Relaxed structures from a DFT study of these cases:
- an O vacancy near the interface of amorphous Al2O3 on amorphous InGaZnO4
- an O vacancy with added 2 H near the interface of amorphous Al2O3 on amorphous InGaZnO4

They can include metastable forms and reference structures, such as a clean host or a free molecule. Learned potentials proposed many of the starting structures, and made any amorphous part.

A periodic cell (Al52Ga20H2In20O157Zn20, charge +2), relaxed in HSE06:
271
Lattice="11 0 0 0 11 0 0 0 25.6374" pbc="T T T"
Ga 8.377 3.721 0.028
O 7.527 9.438 0.178
O 0.242 9.556 0.239
H 8.738 6.226 0.444
In 2.781 3.889 0.466
O 5.84 7.193 0.598
Zn 3.465 0.548 0.7
Zn 6.463 10.809 0.821
O 9.022 5.487 0.996
In 3.786 7.571 1.048
Ga 5.776 5.283 1.069
In 9.303 9.066 1.135
Zn 0.079 2.937 1.229
O 5.841 3.187 1.151
O 3.918 5.416 1.213
O 1.649 7.68 1.199
O 0.176 0.955 1.414
O 9.178 2.937 1.452
In 0.219 6.175 1.505
O 3.411 9.803 1.564
O 3.005 2.181 1.662
Zn 1.549 9.51 1.831
O 0.981 4.413 2.241
O 5.568 0.344 2.351
O 9.738 7.517 2.537
Ga 5.934 2.116 2.588
O 8.847 10.478 2.605
O 6.429 5.572 2.848
Ga 10.43 0.333 2.992
Zn 8.424 5.881 3.04
O 4.416 7.739 3.091
Zn 8.975 2.891 3.378
O 0.468 9.755 3.442
Ga 2.971 2.028 3.481
In 4.348 9.912 3.512
O 7.338 1.956 3.726
O 1.065 6.685 3.655
O 4.714 2.686 3.89
Zn 5.048 4.723 4.028
Ga 1.382 4.807 4.026
Ga 10.805 8.015 3.991
O 2.95 0.341 4.135
O 9.297 4.585 4.207
Zn 2.934 7.113 4.212
O 10.218 1.569 4.273
In 6.1 7.418 4.354
O 6.184 9.479 4.388
In 7.627 10.969 4.411
O 1.789 2.979 4.457
O 3.235 5.205 4.568
O 7.988 6.948 4.996
Zn 1.652 10.175 5.013
O 3.021 8.806 5.117
O 6.218 4.194 5.533
Ga 5.698 2.413 5.581
Zn 0.141 2.702 5.639
O 10.733 8.106 5.765
O 8.936 10.184 5.825
O 0.824 4.838 5.872
In 8.283 5.003 5.939
O 6.654 0.955 6.052
O 5.132 6.823 6.124
In 2.756 3.985 6.367
O 4.113 2.282 6.574
Zn 0.315 6.474 6.715
In 8.761 8.245 6.689
O 0.993 10.671 6.769
In 3.93 8.257 6.944
Zn 2.764 0.86 7.106
O 9.733 2.47 7.103
In 9.95 0.364 7.19
O 1.476 2.475 7.191
O 9.426 6.269 7.345
O 4.223 10.34 7.333
Zn 5.648 5.363 7.399
O 1.843 7.559 7.582
O 7.461 4.432 7.772
O 7.042 8.794 7.797
In 6.392 10.821 7.771
Ga 0.927 9.153 7.851
O 3.977 4.47 7.976
O 10.194 8.926 8.45
O 8.352 0.372 8.543
In 8.038 2.56 8.536
Ga 4.349 2.697 8.548
O 6.025 1.905 8.652
In 0.227 3.03 8.777
Zn 8.555 5.538 8.998
O 3.304 1.129 9.089
O 4.226 8.272 9.053
Ga 3.886 10.162 9.229
O 10.875 0.974 9.306
O 5.924 6.061 9.296
O 1.985 9.689 9.334
O 9.455 3.835 9.621
Zn 2.262 7.531 9.582
In 6.312 8.111 9.633
O 5.654 10.393 9.888
Zn 1.604 0.481 9.993
O 1.619 3.901 10.008
Ga 9.984 7.966 10.066
O 8.321 7.095 10.192
O 4.457 3.402 10.378
Ga 4.686 5.26 10.372
O 0.457 6.937 10.372
In 9.319 0.244 10.527
Zn 5.996 1.362 10.57
O 7.915 1.794 10.693
O 3.185 6.365 10.786
Ga 2.799 3.006 11.185
O 9.723 9.371 11.28
O 2.064 1.388 11.595
In 1.166 5.337 11.602
In 9.14 3.105 11.689
O 3.396 9.323 11.821
O 5.396 5.896 12.038
Zn 7.487 6.373 11.964
Ga 4.211 7.485 11.982
O 5.905 8.424 11.976
O 5.173 1.21 12.276
O 10.966 3.64 12.284
Zn 5.029 10.302 12.32
O 10.053 1.016 12.462
O 8.085 4.658 12.471
O 2.764 4.193 12.561
Ga 0.853 1.227 12.94
Ga 9.781 8.928 13.082
O 8.285 7.779 13.25
Ga 2.276 9.105 13.292
Zn 4.308 4.853 13.428
O 0.523 8.279 13.393
O 3.229 7.348 13.506
O 0.505 5.612 13.609
Ga 5.912 2.012 13.708
O 7.773 2.187 13.775
Ga 6.661 8.44 13.795
O 1.483 10.739 13.839
O 5.843 3.818 14.029
Al 0.035 3.979 14.08
Al 7.702 4.067 14.084
O 6.238 10.19 14.077
O 0.749 2.347 14.354
O 9.491 10.013 14.542
Al 0.612 6.982 14.61
In 9.283 1.127 14.79
O 9.392 3.789 14.845
O 7.425 5.565 15.078
O 3.04 9.226 15.104
O 5.706 7.589 15.233
O 4.073 5.679 15.347
Al 3.582 7.496 15.314
O 5.303 1.444 15.4
O 10.172 7.274 15.566
Al 1.859 10.44 15.584
O 1.922 6.754 15.716
Al 6.174 10.927 15.678
O 3.016 3.371 15.819
Al 5.772 5.681 15.823
O 0.635 4.239 15.963
Al 8.627 6.508 16.018
Al 9.784 9.009 15.997
Al 1.352 2.486 16.074
Al 2.387 5.028 16.058
O 7.814 0.336 16.229
O 2.186 0.962 16.312
O 8.153 8.262 16.328
Al 4.553 2.75 16.418
O 0.406 9.689 16.368
O 10.488 1.896 16.547
Al 9.797 3.611 16.66
O 5.699 4.097 16.789
O 5.513 9.741 16.796
Al 6.483 8.201 16.918
O 8.066 2.855 17.241
O 8.955 5.189 17.181
O 3.903 7.662 17.26
O 6.632 6.367 17.371
Al 7.266 4.377 17.577
O 2.669 10.141 17.749
Al 7.863 1.198 17.771
O 2.351 5.23 17.833
Al 4.143 9.31 17.806
O 4.232 1.911 17.929
Al 2.585 1.023 18.149
O 1.514 2.575 18.055
Al 0.931 9.582 18.079
Al 2.689 6.874 18.303
O 10.355 3.605 18.5
O 1.273 7.887 18.506
O 6.449 0.547 18.642
Al 10.855 1.821 18.601
O 10.151 9.123 18.578
O 6.733 8.467 18.7
O 0.81 0.229 18.835
O 9.276 0.893 18.78
Al 1.184 4.252 18.776
Al 7.21 6.765 19.125
O 7.456 4.728 19.31
Al 9.409 4.994 19.321
O 8.963 6.788 19.294
Al 10.652 7.484 19.316
Al 5.05 1.469 19.457
O 0.192 5.679 19.494
O 4.548 9.345 19.584
Al 9.467 10.364 19.629
Al 6.362 9.96 19.739
O 3.327 0.825 19.907
O 3.541 6.705 19.853
O 2.119 4.115 20.317
O 5.955 2.783 20.413
O 5.994 6.371 20.368
O 0.466 1.987 20.476
O 7.97 10.189 20.456
Al 4.874 7.761 20.648
Al 0.942 0.256 20.71
Al 6.149 4.606 20.761
O 1.976 9.755 20.821
O 5.58 0.309 20.91
O 9.569 4.622 21.047
Al 3.025 5.466 21.005
O 10.995 7.678 21.021
Al 3.689 10.36 20.964
O 10.392 10.466 21.072
O 6.215 8.757 21.398
Al 1.346 3.063 21.516
Al 0.054 5.828 21.519
Al 6.576 1.641 21.685
O 4.426 4.556 21.673
Al 1.6 8.194 21.724
O 1.86 6.395 21.929
O 3.656 8.362 21.894
Al 7.593 9.572 22.049
O 8.244 2.167 22.249
O 7.118 4.686 22.322
Al 8.752 3.913 22.393
O 2.676 2.432 22.55
O 0.605 4.254 22.525
O 0.971 0.4 22.551
Al 10.631 10.149 22.799
O 3.787 10.905 22.777
Al 4.186 3.267 22.866
O 9.063 9.101 22.902
O 10.096 6.157 23.04
O 7.114 0.036 23.059
O 5.539 2.102 23.068
Al 2.408 0.85 23.325
O 0.73 8.754 23.343
O 5.126 6.567 23.543
Al 4.227 8.021 23.511
Al 5.342 10.967 23.636
Al 6.592 5.725 23.655
Al 9.33 7.543 23.651
Al 8.405 1.182 23.754
O 7.645 7.128 24.038
O 9.393 3.92 24.094
Al 0.033 4.833 24.106
O 5.432 9.217 24.141
O 9.947 0.361 24.19
O 4.224 3.47 24.618
O 2.991 8.032 24.72
O 1.978 0.659 24.994
O 7.531 2.05 25.004
Al 5.757 2.558 25.05
Al 1.236 8.008 24.97
Al 6.579 8.178 25.017
O 6.766 4.69 25.121
O 0.532 6.324 25.065
O 5.171 0.774 25.236
O 0.908 3.7 25.261
H 9.591 7.828 25.324
Al 0.308 0.289 25.425

A periodic cell (Al52Ga20H2In20O157Zn20), relaxed in HSE06:
271
Lattice="11 0 0 0 11 0 0 0 25.6374" pbc="T T T"
H 9.223 7.655 0.008
O 0.133 9.752 0.126
O 7.433 9.551 0.245
Ga 8.336 3.756 0.276
In 2.62 3.928 0.506
Zn 6.789 0.274 0.63
O 5.692 7.194 0.6
Zn 3.485 0.503 0.654
O 9.062 5.322 1.046
In 3.582 7.52 1.048
O 1.329 7.666 1.011
Ga 5.694 5.32 1.056
In 9.244 9.047 1.116
O 5.796 3.222 1.16
O 3.838 5.402 1.297
In 0.031 6.057 1.254
O 3.007 2.166 1.636
O 9.091 2.68 1.597
Zn 0.016 2.781 1.581
O 3.258 9.757 1.57
O 0.335 0.81 1.673
Zn 1.359 9.589 1.745
O 0.936 4.364 2.225
O 5.705 0.295 2.305
Ga 5.802 2.106 2.56
O 9.645 7.468 2.597
O 8.782 10.511 2.553
O 6.403 5.573 2.842
Zn 8.459 5.779 2.908
Ga 10.366 0.224 3.113
O 4.311 7.692 3.057
Ga 2.864 1.996 3.448
In 4.258 9.866 3.427
Zn 8.861 2.833 3.506
O 0.415 9.665 3.489
O 1.085 6.67 3.629
O 7.172 2.009 3.786
O 4.606 2.666 3.881
Zn 5.022 4.676 3.976
Ga 1.38 4.831 3.983
Ga 10.761 7.921 3.981
O 2.909 0.322 4.131
Zn 2.899 7.091 4.247
In 7.379 10.894 4.176
O 9.285 4.529 4.257
In 6.028 7.334 4.302
O 1.688 2.973 4.422
O 6.012 9.39 4.397
O 10.135 1.429 4.478
O 3.23 5.165 4.563
Zn 1.616 10.145 5.024
O 7.881 6.907 5.071
O 2.967 8.79 5.124
Ga 5.695 2.394 5.515
O 6.181 4.188 5.519
O 8.758 10.058 5.541
Zn 0.136 2.939 5.687
O 10.657 8.084 5.767
O 0.865 4.902 5.879
O 6.587 0.883 5.958
In 8.247 5 5.959
O 5.053 6.825 6.123
In 2.796 4.012 6.373
In 9.785 0.529 6.514
O 4.135 2.3 6.588
In 8.679 8.219 6.615
O 0.839 10.722 6.723
Zn 0.294 6.516 6.76
In 3.868 8.284 6.935
O 9.729 2.589 7.034
Zn 2.733 0.922 7.12
O 1.491 2.531 7.21
O 4.16 10.379 7.298
Zn 5.635 5.395 7.394
O 9.411 6.285 7.389
O 1.743 7.679 7.626
In 6.377 10.813 7.685
O 7.432 4.429 7.789
O 7.065 8.811 7.826
Ga 0.825 9.292 7.919
O 3.994 4.48 7.997
O 8.444 0.417 8.172
In 8.089 2.554 8.515
Ga 4.412 2.709 8.565
O 10.135 9.04 8.64
O 6.083 1.887 8.66
In 0.247 3.015 8.833
Zn 8.557 5.502 9.026
O 4.204 8.319 9.031
O 3.338 1.157 9.114
Ga 3.891 10.212 9.191
O 5.917 6.103 9.286
O 1.979 9.761 9.35
O 10.973 1.08 9.544
O 9.441 3.783 9.641
Zn 2.259 7.591 9.592
In 6.297 8.132 9.654
O 5.701 10.38 9.793
O 1.664 3.902 10.03
In 9.367 10.934 10.015
Zn 1.675 0.504 10.144
O 8.329 7.054 10.231
Ga 9.988 7.904 10.153
O 4.51 3.434 10.378
Ga 4.704 5.29 10.385
O 0.486 6.923 10.403
Zn 6.137 1.238 10.56
O 8.087 1.508 10.602
O 3.223 6.425 10.776
Ga 2.863 3.027 11.203
O 9.749 9.371 11.315
In 1.184 5.325 11.618
O 2.176 1.418 11.717
In 9.19 2.845 11.757
O 3.385 9.36 11.859
O 5.444 5.931 12.042
Zn 7.547 6.277 11.984
Ga 4.227 7.516 11.993
O 5.897 8.481 11.959
O 5.251 1.215 12.241
O 10.942 3.692 12.278
O 8.112 4.522 12.404
Zn 4.993 10.328 12.418
O 2.84 4.264 12.528
O 10.13 1.076 12.791
Ga 0.951 1.264 13.069
Ga 9.798 8.944 13.121
O 8.302 7.763 13.22
Ga 2.292 9.113 13.348
O 0.547 8.283 13.435
Zn 4.353 4.9 13.454
O 3.27 7.357 13.527
O 0.587 5.622 13.649
Ga 5.941 2.035 13.693
O 7.792 2.183 13.773
Ga 6.689 8.437 13.772
O 1.548 10.751 13.929
O 5.876 3.835 14.029
Al 0.068 4.003 14.07
Al 7.754 4.06 14.066
O 6.248 10.186 14.076
O 1.011 2.53 14.344
O 9.497 9.941 14.614
Al 0.653 6.986 14.662
In 9.31 1.071 14.795
O 9.442 3.81 14.847
O 7.475 5.584 15.041
O 3.126 9.235 15.119
O 5.752 7.61 15.229
Al 3.653 7.511 15.34
O 5.322 1.452 15.374
O 4.138 5.705 15.361
O 10.208 7.241 15.617
Al 1.964 10.441 15.672
Al 6.186 10.933 15.674
O 3.087 3.416 15.842
Al 5.84 5.696 15.834
O 1.983 6.78 15.755
Al 1.421 2.537 16.088
O 0.675 4.278 16.081
Al 2.457 5.057 16.101
Al 8.643 6.498 16.06
Al 9.845 8.975 16.075
O 7.823 0.326 16.218
O 2.254 1.01 16.314
Al 4.611 2.769 16.412
O 8.199 8.252 16.372
O 0.482 9.662 16.382
O 10.537 1.884 16.471
Al 9.831 3.587 16.665
O 5.761 4.107 16.78
O 5.542 9.752 16.8
Al 6.524 8.223 16.939
O 8.084 2.812 17.246
O 8.935 5.15 17.196
O 3.964 7.669 17.302
O 6.665 6.396 17.366
Al 7.296 4.326 17.625
O 2.737 10.169 17.692
Al 7.9 1.158 17.774
Al 4.198 9.317 17.846
O 4.31 1.936 17.921
O 2.518 5.219 17.87
Al 2.642 1.069 18.14
O 1.547 2.598 18.054
Al 0.994 9.589 18.094
Al 2.733 6.883 18.34
O 10.325 3.528 18.493
Al 10.886 1.801 18.612
O 1.379 7.956 18.585
O 10.193 9.097 18.557
O 6.497 0.533 18.656
O 9.327 0.813 18.743
Al 1.153 4.311 18.657
O 6.743 8.497 18.721
O 0.875 0.226 18.809
O 0.122 5.757 18.905
Al 7.21 6.783 19.148
Al 9.464 5.055 19.222
O 7.471 4.749 19.333
O 8.945 6.838 19.333
Al 10.694 7.444 19.289
Al 5.124 1.511 19.463
O 4.56 9.357 19.626
Al 9.479 10.306 19.644
Al 6.391 9.966 19.809
O 3.352 0.902 19.874
O 3.462 6.743 19.948
O 5.951 6.39 20.344
O 0.446 1.945 20.413
O 5.985 2.808 20.439
O 1.87 4.247 20.36
O 8.008 10.164 20.523
Al 0.968 0.233 20.69
Al 4.855 7.772 20.721
Al 6.144 4.626 20.782
O 2.062 9.791 20.802
O 5.575 0.359 20.884
Al 3.748 10.48 20.927
O 9.773 4.715 20.953
O 0.091 7.491 21.021
Al 2.939 5.483 21.063
O 10.451 10.384 21.061
O 6.213 8.787 21.449
Al 1.281 2.999 21.488
O 4.366 4.565 21.619
Al 1.672 8.206 21.725
Al 6.595 1.674 21.796
Al 0.039 5.797 21.844
O 3.617 8.275 21.968
O 8.248 2.349 22.234
O 1.819 6.307 22.153
Al 7.616 9.596 22.153
O 7.164 4.839 22.3
Al 8.86 4.213 22.398
O 0.967 0.558 22.491
O 2.678 2.465 22.524
O 0.437 3.993 22.653
O 3.843 10.948 22.728
Al 10.621 10.261 22.837
Al 4.138 3.368 22.9
O 7.009 0.107 23.008
O 9.108 9.064 23.017
O 5.597 2.386 23.111
O 9.707 5.915 23.096
O 0.895 9.002 23.196
Al 2.438 0.842 23.299
O 5.006 6.426 23.556
Al 4.167 7.914 23.581
Al 6.566 5.771 23.689
Al 5.336 10.851 23.686
Al 8.647 1.688 23.843
Al 9.288 7.454 23.825
O 9.954 0.508 24.138
O 7.527 7.217 24.09
O 9.306 3.507 24.195
O 5.351 9.143 24.187
Al 0.1 3.847 24.34
H 10.891 7.302 24.554
O 4.07 3.498 24.668
O 2.886 8.038 24.744
O 2.08 0.413 24.937
Al 1.129 8.38 24.875
Al 5.693 2.644 25.007
O 6.721 4.648 25.114
O 5.12 0.825 25.178
O 7.465 1.963 25.167
Al 6.539 8.252 25.158
O 0.541 2.457 25.308
O 0.994 5.02 25.279
Al 0.359 0.634 25.441

A periodic cell (Al52Ga20H2In20O157Zn20, charge +1, net moment 1 μB), relaxed in HSE06:
271
Lattice="11 0 0 0 11 0 0 0 25.6374" pbc="T T T"
O 0.316 9.843 0.024
Ga 8.356 3.789 0.235
O 7.472 9.518 0.294
In 2.601 3.929 0.508
Zn 6.767 0.264 0.606
O 5.724 7.164 0.566
Zn 3.587 0.504 0.729
O 9.098 5.383 0.949
O 1.332 7.66 0.853
Ga 5.677 5.291 1.087
In 3.635 7.55 1.066
O 5.785 3.233 1.168
O 3.817 5.434 1.279
In 0.091 6.05 1.361
In 9.187 9.069 1.369
O 2.988 2.185 1.639
O 9.035 2.751 1.6
Zn 10.962 2.77 1.605
O 3.231 9.699 1.586
O 0.294 0.812 1.663
Zn 1.325 9.603 1.758
O 5.458 0.352 2.099
O 0.941 4.321 2.242
Ga 5.774 2.087 2.562
O 9.652 7.361 2.677
O 6.409 5.577 2.848
Zn 8.442 5.693 2.828
O 8.752 10.547 2.779
O 4.405 7.721 3.079
Ga 10.396 0.26 3.167
Ga 2.889 1.99 3.449
In 4.33 9.893 3.416
Zn 8.793 2.795 3.528
O 1.149 6.662 3.537
O 0.414 9.648 3.503
O 7.1 1.919 3.829
O 4.613 2.68 3.894
Zn 5.044 4.699 4.027
Ga 1.396 4.801 3.996
Ga 10.812 7.872 4.017
O 2.933 0.302 4.11
O 9.195 4.527 4.228
Zn 2.968 7.089 4.257
In 6.112 7.414 4.343
O 10.12 1.539 4.41
O 6.125 9.492 4.369
O 1.734 2.948 4.45
In 7.593 10.932 4.535
O 3.231 5.169 4.572
Zn 1.658 10.106 5.006
O 7.924 6.999 5.179
O 3.034 8.775 5.154
Ga 5.729 2.372 5.523
O 6.19 4.176 5.542
Zn 0.104 2.747 5.665
O 0.815 4.829 5.839
O 10.77 8.039 5.795
O 8.954 10.152 5.904
In 8.245 5.048 5.954
O 5.104 6.804 6.112
O 6.701 0.964 6.164
In 2.764 3.937 6.332
O 4.134 2.241 6.562
Zn 0.337 6.429 6.771
In 8.784 8.222 6.754
O 1.01 10.651 6.774
In 3.956 8.254 6.967
Zn 2.766 0.841 7.1
In 9.968 0.366 7.225
O 1.473 2.472 7.199
O 9.741 2.469 7.16
Zn 5.626 5.341 7.386
O 9.462 6.238 7.406
O 4.247 10.333 7.372
O 1.86 7.533 7.62
O 7.449 4.431 7.786
Ga 0.937 9.127 7.843
O 7.054 8.803 7.875
In 6.401 10.819 7.86
O 3.958 4.444 7.961
In 8.035 2.559 8.544
Ga 4.351 2.681 8.524
O 10.21 8.914 8.474
O 8.369 0.371 8.597
O 6.029 1.907 8.693
In 0.231 3.029 8.797
Zn 8.552 5.521 9.021
O 3.295 1.132 9.092
O 4.238 8.272 9.086
O 10.88 0.974 9.339
O 5.911 6.042 9.299
O 1.986 9.681 9.341
Ga 3.882 10.161 9.257
O 9.448 3.824 9.645
Zn 2.268 7.538 9.606
In 6.311 8.081 9.669
Zn 1.606 0.47 10.001
O 1.619 3.899 10.026
O 5.621 10.42 9.972
Ga 9.991 7.961 10.088
O 8.329 7.084 10.217
O 4.467 3.39 10.372
Ga 4.686 5.248 10.389
O 0.467 6.946 10.414
In 9.322 0.252 10.566
Zn 5.978 1.434 10.608
O 7.914 1.792 10.742
O 3.189 6.362 10.803
Ga 2.81 2.995 11.179
O 9.739 9.373 11.304
O 2.065 1.384 11.601
In 1.198 5.346 11.624
In 9.14 3.12 11.706
O 3.406 9.319 11.831
O 5.4 5.893 12.049
Zn 7.489 6.376 11.983
Ga 4.215 7.48 12.001
O 5.918 8.411 11.983
O 5.167 1.229 12.309
O 10.941 3.715 12.3
Zn 5.065 10.31 12.254
O 10.076 1.034 12.514
O 2.8 4.187 12.547
O 8.069 4.66 12.484
Ga 0.886 1.235 12.974
Ga 9.804 8.905 13.099
O 8.297 7.774 13.259
Ga 2.297 9.117 13.31
Zn 4.325 4.84 13.445
O 0.547 8.277 13.424
O 3.236 7.353 13.526
Ga 5.937 2.018 13.727
O 0.622 5.617 13.666
O 7.799 2.207 13.807
Ga 6.679 8.454 13.801
O 1.5 10.746 13.869
O 5.859 3.82 14.058
Al 0.053 4.013 14.095
Al 7.717 4.085 14.107
O 6.269 10.206 14.065
O 0.837 2.425 14.327
O 9.505 9.985 14.552
Al 0.657 6.996 14.658
In 9.291 1.09 14.781
O 9.415 3.864 14.858
O 7.432 5.588 15.086
O 3.075 9.238 15.107
O 5.719 7.61 15.234
O 4.102 5.694 15.344
Al 3.622 7.512 15.327
O 5.327 1.451 15.413
O 10.192 7.262 15.586
Al 1.899 10.444 15.617
Al 6.19 10.93 15.674
O 3.045 3.384 15.797
Al 5.792 5.701 15.848
O 1.961 6.78 15.781
O 0.663 4.254 16.035
Al 8.642 6.502 16.039
Al 9.805 9 16.016
Al 1.368 2.508 16.061
Al 2.439 5.039 16.068
O 7.834 0.315 16.222
O 2.202 0.991 16.299
O 8.174 8.258 16.342
Al 4.575 2.769 16.411
O 0.431 9.68 16.369
O 10.483 1.886 16.462
Al 9.783 3.587 16.667
O 5.709 4.117 16.806
O 5.524 9.753 16.788
Al 6.498 8.218 16.925
O 8.053 2.843 17.227
O 8.927 5.177 17.209
O 3.946 7.673 17.271
O 6.633 6.396 17.385
Al 7.262 4.36 17.617
O 2.697 10.171 17.701
Al 7.889 1.183 17.759
O 2.495 5.202 17.841
Al 4.16 9.324 17.806
O 4.245 1.944 17.922
O 1.508 2.585 18.046
Al 2.601 1.054 18.131
Al 0.959 9.591 18.078
Al 2.701 6.88 18.282
O 10.308 3.531 18.491
O 6.458 0.568 18.609
Al 10.872 1.809 18.645
Al 1.136 4.309 18.635
O 1.351 7.951 18.555
O 10.181 9.107 18.584
O 6.74 8.509 18.698
O 0.84 0.218 18.827
O 9.308 0.854 18.751
O 0.11 5.754 18.917
Al 7.206 6.803 19.137
Al 9.446 5.058 19.216
O 7.47 4.753 19.333
Al 10.68 7.451 19.279
Al 5.084 1.528 19.446
O 8.935 6.843 19.363
O 4.547 9.372 19.585
Al 9.49 10.344 19.642
Al 6.371 10.004 19.724
O 3.304 0.886 19.883
O 3.468 6.751 19.884
O 1.873 4.256 20.334
O 5.956 6.407 20.339
O 5.964 2.829 20.408
O 0.455 1.931 20.456
O 7.978 10.233 20.451
Al 0.986 0.213 20.705
Al 4.85 7.789 20.658
Al 6.149 4.644 20.765
O 2.045 9.743 20.817
O 5.562 0.378 20.853
Al 3.736 10.456 20.914
O 9.778 4.686 20.951
Al 2.974 5.489 21
O 0.078 7.471 21.012
O 10.441 10.408 21.081
O 6.201 8.816 21.401
Al 1.325 3.009 21.473
O 4.38 4.586 21.599
Al 1.667 8.154 21.712
Al 6.565 1.708 21.758
Al 0.108 5.74 21.78
O 3.639 8.265 21.938
O 1.859 6.298 22.099
Al 7.542 9.717 22.061
O 8.246 2.327 22.182
Al 8.846 4.091 22.331
O 7.212 4.861 22.279
O 1.042 0.444 22.533
O 2.709 2.461 22.496
O 0.493 4.003 22.644
O 3.866 10.923 22.712
Al 4.141 3.407 22.899
O 9.016 9.132 22.888
Al 10.628 10.27 22.853
O 7.013 0.184 22.975
O 5.617 2.456 23.085
O 9.871 5.987 23.072
O 0.757 8.8 23.243
Al 2.502 0.865 23.309
Al 9.117 7.473 23.326
O 5.067 6.441 23.523
Al 4.279 7.95 23.525
Al 6.588 5.73 23.703
Al 5.356 10.867 23.664
Al 8.62 1.652 23.81
O 9.959 0.513 24.098
O 9.305 3.53 24.119
O 7.605 7.169 24.122
O 5.496 9.153 24.118
Al 0.096 3.885 24.328
O 4.067 3.528 24.662
H 10.325 7.086 24.734
O 3.052 8.186 24.722
Al 1.369 8.608 24.906
O 2.18 0.515 24.963
Al 5.708 2.675 25
O 5.141 0.852 25.111
O 7.478 1.967 25.147
O 6.719 4.612 25.102
H 10.031 7.694 25.118
Al 6.593 8.234 25.163
O 0.518 2.495 25.307
O 0.968 5.066 25.28
Al 0.425 0.677 25.433
